Relaxed surfaces of YSbTe (Pnma)

Miller indices refer to the conventional cell with roughly a = 7.9 Å, b = 4.2 Å, c = 10.3 Å. A slab's termination, or an adsorbate's site, needn't be the most stable one. Unless it was free, the lattice is the bulk crystal's, which may come from another functional.

A (102) slab (12 Sb, 12 Te and 12 Y atoms), relaxed in r2SCAN with the first 14 atoms held:
36
Lattice="4.2301 0 0 0 18.786 0 0 0 27.8386" pbc="T T F"
Te 1.058 5.76 11.571
Sb 3.173 8.418 11.959
Sb 1.058 10.368 12.184
Te 3.173 13.026 12.572
Te 3.173 17.408 13.051
Sb 3.173 2.791 13.376
Y 1.058 15.052 13.806
Y 3.173 6.005 14.033
Y 1.058 0.561 14.419
Y 3.173 10.299 14.646
Sb 1.058 3.774 15.076
Te 1.058 7.944 15.4
Te 1.058 12.325 15.88
Sb 3.173 14.983 16.267
Sb 1.058 3.578 7.556
Sb 3.173 1.681 7.77
Te 3.173 6.518 8.305
Te 3.173 10.849 8.737
Sb 3.173 15.275 8.748
Y 1.058 8.379 9.464
Y 3.173 18.321 10.035
Y 1.058 12.688 10.088
Y 3.173 3.872 10.162
Sb 1.058 15.913 10.596
Te 1.058 1.516 11.181
Sb 1.058 16.911 16.463
Te 3.173 0.768 16.797
Sb 3.173 9.513 17.884
Y 1.058 2.541 18.127
Y 1.058 7.132 18.353
Y 3.173 12.707 18.366
Te 3.173 4.894 18.672
Y 3.173 17.017 18.937
Te 1.058 14.554 19.732
Sb 1.058 10.005 19.758
Te 1.058 0.196 20.081

A (210) slab (16 Sb, 16 Te and 16 Y atoms), relaxed in r2SCAN:
48
Lattice="10.3072 0 0 0 11.5431 0 0 0 25.069" pbc="T T F"
Sb 0.424 2.856 8.012
Te 6.792 3.033 7.961
Sb 4.729 8.628 8.012
Te 8.668 8.805 7.961
Y 8.719 0.448 8.076
Y 6.742 6.22 8.076
Sb 9.9 5.549 8.179
Sb 5.561 11.32 8.179
Te 3.66 5.41 8.449
Te 1.494 11.182 8.449
Y 3.453 2.24 8.873
Y 1.701 8.011 8.873
Y 8.694 3.529 10.538
Y 6.767 9.3 10.538
Sb 4.739 0.179 10.921
Sb 0.415 5.95 10.921
Te 8.707 0.37 11.04
Te 6.753 6.141 11.04
Sb 5.634 2.903 11.17
Sb 9.827 8.674 11.17
Te 1.58 2.733 11.319
Te 3.574 8.504 11.319
Y 3.55 5.326 11.553
Y 1.603 11.097 11.553
Y 6.757 0.875 13.516
Y 8.704 6.647 13.516
Te 8.727 3.468 13.75
Te 6.734 9.24 13.75
Sb 4.674 3.298 13.899
Sb 0.48 9.069 13.899
Te 3.554 0.059 14.029
Te 1.6 5.831 14.029
Sb 9.893 0.25 14.148
Sb 5.568 6.022 14.148
Y 1.613 2.672 14.531
Y 3.541 8.443 14.531
Y 6.855 3.961 16.196
Y 8.606 9.732 16.196
Te 6.647 0.791 16.62
Te 8.814 6.562 16.62
Sb 0.408 0.652 16.89
Sb 4.746 6.424 16.89
Y 1.588 5.752 16.993
Y 3.565 11.524 16.993
Te 3.515 3.167 17.108
Sb 9.883 3.344 17.057
Te 1.639 8.939 17.108
Sb 5.578 9.116 17.057

A (102) slab (24 Sb, 24 Te and 24 Y atoms), relaxed in r2SCAN with the first 26 atoms held:
72
Lattice="8.4602 0 0 0 18.786 0 0 0 28.2259" pbc="T T F"
Te 1.058 5.76 11.959
Te 5.288 5.76 11.959
Sb 3.173 8.418 12.346
Sb 7.403 8.418 12.346
Sb 1.058 10.368 12.572
Sb 5.288 10.368 12.572
Te 3.173 13.026 12.959
Te 7.403 13.026 12.959
Te 3.173 17.408 13.438
Te 7.403 17.408 13.438
Sb 3.173 2.791 13.763
Sb 7.403 2.791 13.763
Y 1.058 15.052 14.193
Y 5.288 15.052 14.193
Y 3.173 6.005 14.42
Y 7.403 6.005 14.42
Y 1.058 0.561 14.806
Y 5.288 0.561 14.806
Y 3.173 10.299 15.033
Y 7.403 10.299 15.033
Sb 1.058 3.774 15.463
Sb 5.288 3.774 15.463
Te 1.058 7.944 15.788
Te 5.288 7.944 15.788
Te 1.058 12.325 16.267
Te 5.288 12.325 16.267
Sb 1.058 3.837 7.799
Sb 5.288 3.779 7.99
Te 5.288 18.167 7.96
Sb 3.138 1.887 8.143
Sb 7.438 1.887 8.143
Te 3.139 6.555 8.704
Te 7.436 6.555 8.704
Te 3.172 10.83 9.12
Te 7.403 10.83 9.12
Sb 3.183 15.134 9.229
Sb 7.393 15.134 9.229
Y 5.288 8.412 9.851
Y 1.058 8.459 9.867
Y 3.316 18.305 10.255
Y 7.259 18.305 10.255
Y 1.058 12.705 10.493
Y 5.288 12.675 10.481
Y 3.209 3.902 10.57
Y 7.366 3.902 10.57
Sb 1.058 15.937 10.998
Sb 5.288 15.858 11.07
Te 1.058 1.542 11.57
Te 5.288 1.554 11.605
Sb 3.194 14.977 16.615
Sb 7.382 14.977 16.615
Sb 1.058 16.892 16.792
Sb 5.288 16.939 16.914
Te 3.259 0.807 17.378
Te 7.316 0.807 17.378
Y 5.288 2.945 18.274
Sb 3.173 9.53 18.256
Sb 7.402 9.53 18.256
Y 1.058 2.599 18.52
Y 3.197 12.625 18.704
Y 7.379 12.625 18.704
Y 1.058 7.195 18.759
Y 5.288 7.181 18.756
Te 3.144 4.96 19.181
Te 7.431 4.96 19.181
Y 2.993 16.684 19.234
Y 7.582 16.684 19.234
Sb 1.058 10.085 20.107
Sb 5.288 10.108 20.102
Te 1.058 14.434 20.156
Te 5.288 14.615 20.185
Te 1.058 -0.002 20.49

A (101) slab (8 Sb, 8 Te and 8 Y atoms), relaxed in r2SCAN:
24
Lattice="4.2301 0 0 0 12.9579 0 0 0 27.0046" pbc="T T F"
Te 3.173 6.519 7.674
Y 1.058 4.341 8.153
Te 1.058 1.174 8.738
Sb 3.173 10.52 9.096
Y 1.058 7.901 9.759
Sb 3.173 3.212 10.101
Y 3.173 0.289 11.034
Sb 1.058 5.005 11.068
Sb 1.058 10.76 11.059
Te 3.173 7.451 12.048
Te 1.058 1.585 13.151
Y 3.173 3.966 13.23
Y 1.058 8.992 13.775
Te 3.173 11.373 13.853
Te 1.058 5.507 14.957
Sb 3.173 2.198 15.946
Sb 3.173 7.953 15.937
Y 1.058 12.669 15.97
Sb 1.058 9.745 16.903
Y 3.173 5.057 17.246
Sb 1.058 2.438 17.909
Te 3.173 11.784 18.266
Y 3.173 8.617 18.851
Te 1.058 6.439 19.331

A (001) slab (8 Sb, 8 Te and 8 Y atoms), relaxed in r2SCAN:
24
Lattice="4.2301 0 0 0 7.853 0 0 0 34.0702" pbc="T T F"
Te 1.058 0.478 7.471
Y 3.173 6.402 8.198
Sb 3.173 3.064 8.531
Sb 1.058 4.635 9.756
Y 1.058 1.739 10.859
Te 3.173 7.295 11.056
Te 3.173 3.293 12.83
Y 1.058 5.632 12.849
Sb 1.058 0.888 14.002
Sb 3.173 6.987 14.911
Te 1.058 4.531 16.03
Y 3.173 2.165 16.11
Te 1.058 0.604 18.04
Y 3.173 6.091 17.96
Sb 3.173 3.06 19.159
Sb 1.058 4.815 20.068
Y 1.058 1.705 21.222
Te 3.173 7.22 21.24
Te 3.173 3.368 23.014
Y 1.058 5.666 23.211
Sb 1.058 0.708 24.314
Sb 3.173 6.991 25.539
Y 3.173 2.476 25.872
Te 1.058 4.404 26.599

A (102) slab (24 Sb, 24 Te and 24 Y atoms), relaxed in r2SCAN:
72
Lattice="4.2301 0 0 0 37.5721 0 0 0 28.4515" pbc="T T F"
Sb 1.058 3.663 7.536
Sb 3.173 1.779 7.731
Te 3.173 6.56 8.378
Te 3.173 25.216 8.379
Sb 3.173 15.479 8.642
Sb 3.173 33.974 8.688
Te 3.173 10.886 8.768
Te 3.173 29.535 8.77
Te 1.058 20.559 9.491
Y 1.058 8.398 9.574
Y 1.058 27.165 9.569
Y 3.173 18.359 10.023
Y 3.173 37.09 9.965
Y 1.058 12.679 10.107
Y 1.058 31.443 10.104
Y 3.173 3.919 10.227
Y 3.173 22.838 10.245
Sb 1.058 15.977 10.519
Sb 1.058 34.669 10.519
Te 1.058 1.459 11.067
Te 1.058 24.57 11.641
Te 1.058 5.822 11.684
Sb 3.173 8.452 12.064
Sb 3.173 27.223 12.069
Sb 1.058 10.398 12.279
Sb 1.058 29.155 12.295
Te 3.173 13.149 12.486
Te 3.173 31.803 12.519
Te 3.173 17.563 12.983
Te 3.173 36.149 12.982
Sb 3.173 2.832 13.341
Sb 3.173 21.546 13.268
Y 1.058 15.108 13.701
Y 1.058 33.843 13.724
Y 3.173 24.7 13.972
Y 3.173 6.001 14.11
Y 1.058 0.565 14.342
Y 1.058 19.438 14.48
Y 3.173 10.294 14.728
Y 3.173 29.03 14.75
Sb 1.058 3.734 15.11
Sb 1.058 22.591 15.183
Te 1.058 7.989 15.47
Te 1.058 26.575 15.469
Te 1.058 12.335 15.933
Te 1.058 30.988 15.966
Sb 3.173 14.982 16.156
Sb 3.173 33.74 16.173
Sb 1.058 16.914 16.382
Sb 1.058 35.685 16.387
Te 3.173 0.744 16.768
Te 3.173 19.568 16.811
Te 3.173 5.107 17.384
Sb 3.173 9.469 17.933
Sb 3.173 28.161 17.933
Y 1.058 2.647 18.224
Y 1.058 21.3 18.206
Y 3.173 12.695 18.348
Y 3.173 31.459 18.344
Y 1.058 25.778 18.428
Y 1.058 7.048 18.487
Y 3.173 16.972 18.883
Y 3.173 35.739 18.877
Te 3.173 23.579 18.96
Te 1.058 14.603 19.682
Te 1.058 33.252 19.683
Sb 1.058 10.163 19.764
Sb 1.058 28.659 19.81
Te 1.058 0.005 20.074
Te 1.058 18.921 20.073
Sb 1.058 4.787 20.721
Sb 3.173 2.903 20.915
